Relaxed surfaces of La3Al5O12 (Ia-3d)

Miller indices refer to the conventional cell with roughly a = 12.5 Å. A slab's termination, or an adsorbate's site, needn't be the most stable one. Unless it was free, the lattice is the bulk crystal's, which may come from another functional.

A (100) slab with AlLa5O10 beyond the crystal's formula (Al96La62O238), relaxed in r2SCAN:
396
Lattice="12.4001 0 0 0 24.8003 0 0 0 31.1402" pbc="T T F"
La 12.377 3.103 7.834
La 0.044 15.548 7.83
La 6.189 21.677 7.837
O 5.763 12.099 8.134
O 11.911 0.838 8.195
O 0.498 5.304 8.179
O 11.944 13.352 8.209
O 0.493 17.794 8.196
O 6.687 19.467 8.205
O 5.716 23.923 8.209
O 8.98 4.633 8.792
O 9.806 11.285 8.891
O 3.539 1.255 8.976
O 4.613 3.822 9.013
O 2.632 7.444 8.967
O 3.448 13.746 9.016
O 7.771 14.828 9.022
O 8.876 17.361 8.957
O 2.685 19.884 8.964
O 9.722 23.519 8.962
O 10.662 8.582 9.11
O 1.575 10.011 9.09
O 4.669 16.231 9.098
O 10.87 20.996 9.059
O 1.527 22.416 9.055
O 7.689 2.288 9.207
La 10.789 6.304 9.179
La 7.671 12.362 9.171
La 1.578 12.353 9.31
La 4.636 18.55 9.341
La 10.839 18.665 9.317
La 1.569 24.747 9.316
Al 10.87 0.023 9.404
Al 1.517 6.13 9.413
La 4.609 6.268 9.383
Al 4.654 12.477 9.414
Al 10.875 12.584 9.42
Al 1.545 18.574 9.421
Al 7.743 18.669 9.425
Al 4.647 24.714 9.416
La 7.747 24.777 9.36
O 1.309 2.645 9.648
Al 3.139 3.027 9.64
Al 9.293 3.022 9.619
Al 3.121 9.196 9.631
Al 9.403 9.711 9.629
O 11.147 3.489 9.702
O 4.886 8.687 9.737
O 1.282 15.104 9.688
Al 3.154 15.451 9.695
Al 9.244 15.639 9.66
O 11.114 16.013 9.661
O 4.907 21.243 9.673
Al 3.02 21.612 9.661
Al 9.374 21.776 9.665
O 7.49 22.147 9.672
O 7.643 9.777 9.775
O 9.791 1.273 10.045
O 2.651 4.929 10.048
O 3.622 11.133 9.969
O 9.743 13.801 10.023
O 2.629 17.327 10.045
O 8.832 19.918 10.034
O 3.559 23.477 10.031
Al 8.126 5.367 10.16
O 8.863 6.895 10.291
O 5.791 0.492 10.649
O 6.471 5.475 10.626
O 0.308 6.738 10.577
O 12.023 11.906 10.611
O 6.585 18.065 10.63
O 0.378 19.166 10.628
O 12.026 24.247 10.623
La 6.036 2.982 10.678
La 0.018 9.286 10.681
O 5.823 12.997 10.668
La 6.212 15.48 10.685
La 0 21.703 10.673
Al 6.245 9.263 10.752
Al 0.037 3.09 10.91
Al 12.391 15.54 10.899
Al 6.196 21.688 10.906
O 8.707 3.847 11.215
O 3.617 2.621 11.324
O 2.527 8.829 11.314
O 9.953 9.844 11.332
O 8.727 16.006 11.333
O 2.532 21.229 11.339
O 9.86 22.184 11.338
O 3.664 15.052 11.363
O 1.816 0.439 11.885
O 4.362 6.618 11.902
O 8.042 11.981 11.914
O 1.831 12.845 11.886
O 10.577 18.169 11.89
O 4.383 19.054 11.894
O 8.016 24.357 11.897
O 11.874 1.831 12.027
O 0.581 4.351 12.025
O 10.649 5.729 12.024
O 6.716 7.983 11.989
O 5.698 10.543 11.966
O 11.864 14.257 12.003
O 0.527 16.79 12.035
O 6.736 20.431 12.026
O 5.667 22.951 12.031
Al 0 -0.001 12.443
Al 0.01 12.396 12.436
Al 6.225 12.391 12.42
Al 6.204 18.591 12.446
Al 12.398 18.617 12.448
La 9.222 1.561 12.503
La 3.138 4.651 12.536
Al 0.002 6.215 12.453
Al 6.164 6.185 12.482
Al 3.107 7.722 12.545
La 9.368 7.772 12.454
La 3.084 10.843 12.466
La 9.227 13.96 12.499
La 3.163 17.054 12.531
La 9.359 20.157 12.518
La 3.037 23.245 12.519
Al 6.192 24.784 12.463
Al 3.068 1.507 12.568
Al 9.298 10.907 12.567
Al 3.088 13.913 12.569
Al 9.317 17.1 12.565
Al 3.116 20.115 12.564
Al 9.28 23.29 12.569
Al 9.37 4.724 12.658
O 6.751 1.813 12.824
O 5.635 4.35 12.846
O 11.887 8.031 12.828
O 0.539 10.578 12.808
O 6.753 14.234 12.844
O 5.669 16.79 12.826
O 11.858 20.427 12.827
O 0.526 22.988 12.827
O 1.82 6.593 13.033
O 10.544 24.451 13.04
O 4.366 0.388 13.051
O 8.022 5.801 13.05
O 10.582 12.045 13.062
O 4.375 12.784 13.054
O 8.033 18.227 13.063
O 1.828 18.996 13.057
O 2.516 2.655 13.803
O 9.871 3.476 13.779
O 3.675 8.867 13.78
O 8.729 9.734 13.78
O 2.509 15.073 13.795
O 9.882 15.949 13.796
O 3.684 21.27 13.794
O 8.713 22.137 13.796
Al 6.205 15.509 13.948
Al 12.398 21.704 13.944
La 0.013 3.108 14.048
Al 6.199 3.09 13.957
Al 0.011 9.309 13.962
La 6.208 9.294 13.968
La 12.397 15.493 14.033
La 6.196 21.686 14.046
O 0.442 0.541 14.282
O 11.986 5.632 14.327
O 5.745 6.728 14.291
O 6.647 11.841 14.268
O 0.447 12.957 14.275
O 11.953 18.065 14.289
O 5.758 19.151 14.289
O 6.637 24.245 14.281
O 8.874 1.259 14.993
O 3.509 4.925 15.028
O 9.725 7.468 15.01
O 2.677 11.126 14.999
O 8.884 13.682 15.039
O 3.519 17.338 15.015
O 9.718 19.876 15.018
O 2.682 23.525 15.014
O 4.934 2.532 15.112
O 7.473 3.638 15.103
O 1.268 8.752 15.129
O 11.137 9.86 15.119
O 4.928 14.968 15.096
O 7.473 16.066 15.111
O 1.268 21.154 15.099
O 11.128 22.258 15.096
La 4.673 12.377 15.546
La 4.67 -0.001 15.578
La 10.869 0.007 15.569
Al 3.1 3.1 15.577
Al 9.291 3.089 15.582
La 1.527 6.223 15.595
Al 4.637 6.198 15.586
La 7.731 6.224 15.58
Al 10.85 6.204 15.583
Al 3.1 9.3 15.57
Al 9.3 9.3 15.57
Al 1.563 12.403 15.554
Al 7.75 12.396 15.557
La 10.87 12.377 15.56
Al 3.1 15.5 15.563
Al 9.309 15.512 15.558
La 1.53 18.601 15.562
Al 4.645 18.604 15.573
La 7.731 18.593 15.572
Al 10.846 18.61 15.574
Al 3.1 21.7 15.57
Al 9.3 21.7 15.57
Al 1.555 24.796 15.567
Al 7.754 24.791 15.566
O 11.127 2.535 16.029
O 1.272 3.632 16.044
O 7.463 8.741 16.021
O 4.932 9.849 16.012
O 11.127 14.963 16.037
O 1.266 16.069 16.029
O 7.472 21.142 16.044
O 4.932 22.246 16.041
O 2.681 1.262 16.125
O 9.716 4.918 16.101
O 3.523 7.475 16.141
O 8.875 11.132 16.13
O 2.691 13.675 16.112
O 9.727 17.341 16.147
O 3.518 19.875 16.126
O 8.882 23.524 16.122
O 0.455 11.872 16.85
O 6.614 12.969 16.814
O 6.647 0.535 16.851
O 5.754 5.643 16.865
O 11.954 6.759 16.872
O 5.758 18.059 16.858
O 11.963 19.156 16.859
O 0.442 24.25 16.851
La 6.203 3.107 17.107
La 6.187 15.492 17.092
La 0.004 21.715 17.094
Al 12.395 3.091 17.192
Al 6.189 9.291 17.178
La 12.392 9.306 17.173
Al 0.001 15.51 17.183
Al 6.202 21.697 17.196
O 8.718 2.651 17.344
O 3.691 3.527 17.345
O 3.684 15.945 17.338
O 9.887 21.264 17.345
O 2.516 22.131 17.346
O 9.871 8.866 17.36
O 2.525 9.733 17.36
O 8.729 15.124 17.361
O 10.568 0.373 18.077
O 1.825 5.816 18.086
O 8.018 6.555 18.078
O 4.38 12.008 18.107
O 10.578 12.799 18.09
O 1.834 18.212 18.089
O 8.056 18.95 18.1
O 4.372 24.405 18.083
O 0.531 1.811 18.314
O 11.847 4.366 18.297
O 5.661 8.022 18.332
O 6.713 10.57 18.312
O 0.566 14.25 18.294
O 11.849 16.788 18.317
O 5.674 20.412 18.313
O 6.742 22.973 18.313
Al 9.23 13.876 18.482
La 3.037 1.546 18.609
Al 9.284 1.5 18.575
La 9.373 4.64 18.641
Al 3.112 4.688 18.571
Al 9.303 7.693 18.573
Al 3.093 10.878 18.595
La 3.062 13.949 18.604
La 9.378 17.039 18.637
Al 3.132 17.094 18.573
Al 9.32 20.11 18.571
La 3.163 20.156 18.621
La 9.241 23.243 18.622
Al 3.084 23.285 18.577
Al 12.396 0.009 18.695
Al 6.19 6.204 18.704
Al 12.375 6.209 18.72
La 3.116 7.757 18.675
La 9.232 10.828 18.686
Al 0.036 12.415 18.658
Al 6.198 12.385 18.687
Al 0.009 18.616 18.677
Al 6.2 18.601 18.697
Al 6.203 24.783 18.692
O 5.674 1.81 19.105
O 6.737 4.343 19.137
O 7.951 12.872 19.116
O 5.619 14.249 19.115
O 6.726 16.769 19.113
O 0.533 20.449 19.109
O 11.864 22.969 19.114
O 8.023 0.431 19.25
O 10.558 6.619 19.226
O 0.502 8.057 19.174
O 11.884 10.617 19.151
O 1.838 11.982 19.239
O 10.584 19.043 19.243
O 1.818 24.347 19.246
O 4.369 5.755 19.254
O 4.384 18.161 19.255
O 9.874 2.594 19.807
O 2.536 3.548 19.777
O 8.647 8.756 19.808
O 3.673 9.771 19.826
O 2.583 15.979 19.816
O 8.74 21.216 19.802
O 3.668 22.171 19.801
O 9.893 14.753 19.925
Al 6.209 3.06 20.241
Al 6.163 15.51 20.23
Al 0.004 21.712 20.234
Al 12.355 9.337 20.389
O 12.015 0.535 20.511
La 12.388 3.12 20.455
O 0.377 5.603 20.472
O 6.577 6.695 20.53
La 6.182 9.314 20.459
O 12.129 13.125 20.514
La 0.164 15.618 20.463
O 0.409 18.108 20.492
O 6.574 19.153 20.517
La 6.2 21.697 20.467
O 5.822 24.234 20.512
O 5.892 11.863 20.563
O 9.737 11.706 20.849
Al 10.474 13.233 20.98
O 3.571 1.273 21.096
O 8.858 4.8 21.118
O 3.549 13.671 21.092
O 8.809 17.327 21.095
O 2.641 19.924 21.109
O 9.768 23.482 21.106
O 2.578 7.467 21.171
Al 3.046 3.149 21.446
O 10.957 8.823 21.365
O 1.314 9.914 21.403
O 7.453 15.111 21.438
O 7.486 2.587 21.479
Al 9.356 2.961 21.48
O 4.918 3.497 21.452
Al 9.197 8.889 21.511
Al 3.079 9.404 21.509
Al 3.061 15.573 21.5
Al 9.308 15.578 21.521
O 4.891 15.955 21.492
O 11.111 21.254 21.468
Al 9.226 21.624 21.475
Al 3.18 21.789 21.479
O 1.294 22.157 21.467
Al 4.655 0.026 21.719
Al 7.725 6.017 21.72
Al 1.546 6.123 21.726
Al 4.683 12.47 21.727
Al 7.73 18.578 21.736
Al 1.554 18.686 21.724
Al 10.857 24.731 21.716
La 1.565 0.05 21.799
La 4.622 6.247 21.83
La 1.591 12.333 21.757
La 10.853 18.624 21.78
La 4.631 18.653 21.824
La 7.761 24.736 21.823
O 10.911 16.312 21.933
O 1.531 2.369 22.042
La 10.929 6.238 21.969
O 7.938 10.018 22.03
La 7.811 12.296 21.961
O 10.829 3.773 22.118
O 2.752 4.854 22.124
O 4.625 8.589 22.05
O 1.587 14.778 22.127
O 4.673 20.985 22.085
O 7.73 22.405 22.081
O 9.724 1.239 22.183
O 8.794 7.315 22.249
O 3.568 11.156 22.173
O 2.661 17.345 22.164
O 8.878 19.881 22.178
O 3.515 23.516 22.176
O 9.621 13.967 22.348
O 5.707 0.806 22.944
O 6.656 5.248 22.931
O 6.689 17.762 22.945
O 0.484 19.478 22.931
O 11.913 23.933 22.935
O 0.437 6.501 23.006
O 5.702 13.296 22.961
La 6.156 3.052 23.31
La 6.224 15.497 23.307
La 0.011 21.724 23.303

A (100) slab with AlLa5O10 beyond the crystal's formula (Al96La62O238, net moment 2 μB), relaxed in r2SCAN:
396
Lattice="12.4001 0 0 0 24.8003 0 0 0 31.1402" pbc="T T F"
La 12.387 3.105 7.832
La 0.092 15.548 7.83
La 6.193 21.683 7.839
O 5.719 12.059 8.143
O 11.916 0.838 8.196
O 0.499 5.304 8.179
O 11.908 13.386 8.203
O 0.503 17.807 8.182
O 6.697 19.466 8.211
O 5.718 23.921 8.207
O 8.978 4.636 8.796
O 9.805 11.269 8.878
O 7.976 14.77 8.917
O 3.541 1.252 8.975
O 4.629 3.825 9.025
O 2.629 7.443 8.969
O 3.429 13.753 9.002
O 8.881 17.371 8.961
O 2.703 19.882 8.963
O 9.727 23.523 8.964
O 10.669 8.569 9.101
O 1.551 10.012 9.1
O 4.728 16.208 9.137
O 10.879 21.008 9.054
O 1.532 22.413 9.057
O 7.698 2.285 9.199
La 10.792 6.295 9.177
La 7.593 12.211 9.168
La 1.562 12.332 9.306
La 4.653 18.549 9.35
La 10.862 18.696 9.296
La 1.575 24.751 9.313
Al 10.875 0.026 9.407
Al 1.516 6.132 9.416
La 4.602 6.258 9.376
Al 4.628 12.48 9.406
Al 10.839 12.593 9.394
Al 1.561 18.573 9.411
Al 7.754 18.683 9.435
Al 4.649 24.716 9.415
La 7.751 24.783 9.356
O 1.314 2.644 9.647
Al 3.148 3.039 9.639
Al 9.296 3.025 9.618
Al 3.107 9.203 9.632
Al 9.418 9.692 9.625
O 11.15 3.489 9.699
O 4.875 8.694 9.742
O 1.292 15.107 9.701
Al 3.178 15.441 9.696
Al 9.327 15.714 9.677
O 11.146 16.038 9.671
O 4.916 21.241 9.675
Al 3.027 21.614 9.661
Al 9.382 21.787 9.667
O 7.496 22.148 9.673
O 7.647 9.747 9.77
O 3.599 11.155 10.002
O 9.682 13.833 10
O 2.649 17.316 10.013
O 8.847 19.926 10.036
O 3.567 23.474 10.031
O 9.796 1.275 10.051
O 2.643 4.929 10.052
Al 8.127 5.372 10.163
O 8.868 6.898 10.296
O 5.796 0.491 10.647
O 6.473 5.481 10.632
O 0.305 6.735 10.581
O 11.984 11.94 10.604
O 6.603 18.061 10.636
O 0.39 19.161 10.621
O 12.03 24.246 10.624
La 6.038 2.988 10.666
La 0.018 9.279 10.673
O 5.812 13.022 10.664
La 6.224 15.469 10.724
La 0.01 21.712 10.675
Al 6.235 9.246 10.756
Al 0.041 3.09 10.907
Al 0.011 15.545 10.909
Al 6.202 21.692 10.907
O 8.709 3.846 11.216
O 3.619 2.62 11.323
O 2.519 8.827 11.317
O 9.948 9.839 11.329
O 8.722 16.01 11.326
O 2.539 21.227 11.338
O 9.868 22.186 11.341
O 3.681 15.051 11.369
O 1.82 0.437 11.886
O 4.362 6.618 11.905
O 8.037 11.977 11.911
O 1.817 12.856 11.887
O 10.583 18.164 11.885
O 4.387 19.048 11.892
O 8.019 24.356 11.898
O 11.879 1.831 12.026
O 0.581 4.349 12.027
O 10.651 5.725 12.028
O 6.715 7.979 11.994
O 5.709 10.544 11.958
O 11.839 14.272 12
O 0.547 16.794 12.042
O 6.74 20.43 12.025
O 5.671 22.951 12.033
Al 0.004 0.001 12.442
Al 6.217 12.384 12.417
Al 12.398 12.401 12.429
Al 0.004 18.617 12.447
Al 6.211 18.593 12.447
La 9.222 1.562 12.5
La 3.139 4.651 12.532
Al 0.003 6.215 12.454
Al 6.163 6.182 12.481
Al 3.107 7.722 12.546
La 9.373 7.768 12.458
La 3.075 10.844 12.458
La 9.22 13.953 12.511
La 3.16 17.052 12.531
La 9.367 20.159 12.52
La 3.042 23.246 12.517
Al 6.195 24.787 12.461
Al 3.072 1.507 12.566
Al 9.293 10.903 12.565
Al 3.085 13.91 12.569
Al 9.32 17.103 12.567
Al 3.122 20.115 12.563
Al 9.283 23.292 12.57
Al 9.372 4.721 12.659
O 6.755 1.81 12.825
O 5.634 4.35 12.848
O 11.886 8.028 12.833
O 0.529 10.585 12.8
O 6.75 14.237 12.846
O 5.677 16.777 12.811
O 11.863 20.426 12.823
O 0.53 22.987 12.828
O 1.821 6.591 13.037
O 10.547 24.452 13.042
O 4.369 0.387 13.052
O 8.025 5.799 13.054
O 10.571 12.047 13.063
O 4.373 12.782 13.052
O 8.036 18.228 13.064
O 1.833 18.998 13.056
O 2.519 2.652 13.804
O 9.872 3.473 13.781
O 3.677 8.869 13.779
O 8.728 9.732 13.78
O 2.508 15.074 13.793
O 9.877 15.947 13.793
O 3.688 21.269 13.794
O 8.715 22.136 13.795
Al 0.001 21.703 13.943
La 0.016 3.109 14.043
Al 6.201 3.089 13.955
Al 0.009 9.313 13.958
La 6.205 9.294 13.969
Al 6.203 15.509 13.957
La 12.395 15.491 14.037
La 6.199 21.688 14.047
O 0.444 0.54 14.282
O 11.988 5.628 14.329
O 5.747 6.727 14.293
O 6.643 11.844 14.266
O 0.439 12.962 14.274
O 11.953 18.067 14.287
O 5.759 19.143 14.285
O 6.638 24.242 14.283
O 8.875 1.258 14.996
O 3.511 4.923 15.032
O 9.728 7.467 15.014
O 2.673 11.127 15.001
O 8.88 13.685 15.036
O 3.52 17.338 15.009
O 9.718 19.878 15.018
O 2.682 23.526 15.015
O 4.936 2.529 15.112
O 7.475 3.634 15.103
O 1.268 8.754 15.125
O 11.137 9.862 15.118
O 4.925 14.969 15.097
O 7.471 16.068 15.112
O 1.269 21.153 15.099
O 11.13 22.257 15.095
La 4.669 12.373 15.548
La 4.671 0.001 15.577
La 10.869 0.006 15.564
Al 3.102 3.102 15.576
Al 9.293 3.087 15.58
La 1.531 6.227 15.592
Al 4.64 6.195 15.589
La 7.732 6.225 15.576
Al 10.854 6.204 15.584
Al 3.1 9.3 15.57
Al 9.3 9.3 15.57
Al 1.56 12.405 15.552
Al 7.747 12.396 15.556
La 10.868 12.375 15.564
Al 3.098 15.498 15.564
Al 9.307 15.514 15.56
La 1.529 18.599 15.564
Al 4.645 18.603 15.572
La 7.731 18.594 15.576
Al 10.846 18.61 15.574
Al 3.1 21.7 15.57
Al 9.3 21.7 15.57
Al 1.556 24.797 15.568
Al 7.754 24.79 15.567
O 11.129 2.532 16.028
O 1.275 3.631 16.044
O 7.464 8.738 16.022
O 4.932 9.846 16.015
O 11.125 14.966 16.037
O 1.264 16.071 16.028
O 7.471 21.143 16.045
O 4.931 22.247 16.041
O 2.681 1.262 16.131
O 9.72 4.915 16.104
O 3.527 7.473 16.14
O 8.872 11.133 16.126
O 2.689 13.677 16.108
O 9.726 17.343 16.144
O 3.518 19.874 16.125
O 8.882 23.523 16.122
O 0.453 11.873 16.847
O 6.612 12.972 16.811
O 6.647 0.533 16.853
O 5.761 5.638 16.866
O 11.957 6.756 16.874
O 5.756 18.06 16.858
O 11.962 19.158 16.857
O 0.441 24.258 16.855
La 6.205 3.11 17.103
La 6.184 15.491 17.098
La 0.001 21.713 17.093
Al 12.397 3.091 17.183
Al 6.191 9.287 17.182
La 12.395 9.306 17.172
Al -0.001 15.511 17.186
Al 6.199 21.697 17.197
O 8.723 2.653 17.347
O 3.692 3.526 17.348
O 3.681 15.948 17.336
O 9.885 21.264 17.345
O 2.512 22.131 17.346
O 9.872 8.869 17.36
O 2.523 9.731 17.361
O 8.728 15.127 17.359
O 10.564 0.372 18.076
O 1.827 5.818 18.088
O 8.029 6.553 18.077
O 4.379 12.009 18.104
O 10.575 12.801 18.086
O 1.831 18.213 18.089
O 8.053 18.949 18.099
O 4.367 24.403 18.084
O 0.523 1.823 18.329
O 11.85 4.363 18.294
O 5.671 8.015 18.34
O 6.714 10.572 18.307
O 0.566 14.251 18.292
O 11.845 16.791 18.315
O 5.67 20.413 18.313
O 6.737 22.975 18.317
Al 9.229 13.879 18.481
La 3.04 1.548 18.609
Al 9.281 1.497 18.573
La 9.38 4.647 18.629
Al 3.115 4.69 18.572
Al 9.307 7.698 18.575
Al 3.093 10.878 18.594
La 3.061 13.949 18.608
La 9.378 17.038 18.64
Al 3.128 17.093 18.574
Al 9.317 20.109 18.57
La 3.158 20.155 18.623
La 9.233 23.242 18.621
Al 3.078 23.286 18.577
Al 12.389 0.008 18.693
Al 6.202 6.199 18.711
Al 12.384 6.216 18.723
La 3.125 7.756 18.682
La 9.227 10.832 18.682
Al 0.038 12.418 18.66
Al 6.197 12.385 18.686
Al 0.005 18.614 18.679
Al 6.196 18.599 18.698
Al 6.196 24.784 18.693
O 5.653 1.806 19.098
O 6.761 4.328 19.14
O 11.885 10.621 19.147
O 7.949 12.876 19.112
O 5.619 14.251 19.114
O 6.721 16.769 19.115
O 0.529 20.449 19.107
O 11.86 22.97 19.115
O 10.563 6.623 19.229
O 0.491 8.056 19.182
O 1.838 11.983 19.235
O 10.581 19.044 19.242
O 1.813 24.352 19.248
O 8.018 0.436 19.256
O 4.383 5.744 19.253
O 4.38 18.164 19.254
O 9.878 2.59 19.814
O 2.519 3.55 19.771
O 8.652 8.761 19.811
O 3.681 9.774 19.823
O 2.581 15.98 19.817
O 8.733 21.215 19.799
O 3.661 22.173 19.802
O 9.891 14.754 19.924
Al 6.189 3.056 20.231
Al 6.159 15.51 20.233
Al 12.398 21.709 20.233
La 12.376 3.131 20.416
Al 12.366 9.354 20.384
O 11.998 0.539 20.504
O 0.388 5.578 20.476
O 6.616 6.661 20.536
La 6.182 9.321 20.467
O 12.127 13.119 20.508
La 0.162 15.612 20.474
O 0.404 18.109 20.493
O 6.57 19.154 20.516
La 6.19 21.688 20.465
O 5.81 24.239 20.519
O 5.895 11.865 20.559
O 9.732 11.702 20.844
Al 10.474 13.228 20.977
O 3.551 1.284 21.127
O 8.918 4.767 21.14
O 2.601 7.445 21.138
O 3.557 13.672 21.088
O 8.804 17.326 21.09
O 2.633 19.926 21.109
O 9.753 23.474 21.104
Al 3.022 3.159 21.444
O 4.908 3.493 21.44
O 10.953 8.853 21.37
O 1.325 9.906 21.399
O 7.45 15.111 21.441
O 7.454 2.562 21.469
Al 9.273 2.886 21.463
Al 9.183 8.908 21.515
Al 3.093 9.397 21.508
Al 3.052 15.561 21.502
Al 9.304 15.575 21.522
O 4.886 15.956 21.494
O 11.105 21.252 21.467
Al 9.218 21.613 21.473
Al 3.173 21.787 21.479
O 1.285 22.16 21.465
Al 4.639 0.027 21.729
Al 7.761 6.007 21.746
Al 1.572 6.12 21.734
Al 4.684 12.468 21.724
Al 7.725 18.574 21.733
Al 1.551 18.684 21.725
Al 10.846 24.717 21.705
La 1.547 0.051 21.79
La 4.638 6.268 21.834
La 1.598 12.343 21.765
La 4.625 18.649 21.827
La 10.849 18.617 21.784
La 7.738 24.704 21.844
O 10.902 16.315 21.941
O 1.472 2.392 22.003
La 11.007 6.39 21.972
O 4.649 8.588 22.04
O 7.931 10.031 22.039
La 7.809 12.305 21.963
O 2.771 4.847 22.139
O 1.571 14.775 22.115
O 4.668 20.987 22.083
O 7.721 22.392 22.086
O 9.719 1.229 22.179
O 10.624 3.831 22.224
O 3.571 11.157 22.171
O 2.659 17.348 22.165
O 8.873 19.877 22.176
O 3.497 23.519 22.177
O 8.795 7.331 22.262
O 9.622 13.964 22.344
O 6.693 5.215 22.937
O 6.684 17.762 22.944
O 0.482 19.48 22.933
O 11.903 23.935 22.93
O 5.697 0.794 22.958
O 0.481 6.541 22.997
O 5.701 13.297 22.961
La 6.108 3.052 23.311
La 6.213 15.496 23.309
La 0.007 21.717 23.301
